Relaxed crystal structures

MgAl2P2 (R-3m), relaxed in r2SCAN:
{"group": "R-3m", "cell": {"a": 3.734, "c": 24.267}, "sites": [["Mg", "3a", 0, 0, 0], ["Al", "6c", 0, 0, 0.4467], ["P", "6c", 0, 0, 0.264]]}

Be2ZnP2 (P-3m1), relaxed in r2SCAN:
{"group": "P-3m1", "cell": {"a": 3.598, "c": 6.068}, "sites": [["Zn", "1a", 0, 0, 0], ["Be", "2d", "1/3", "2/3", 0.6194], ["P", "2d", "1/3", "2/3", 0.2577]]}
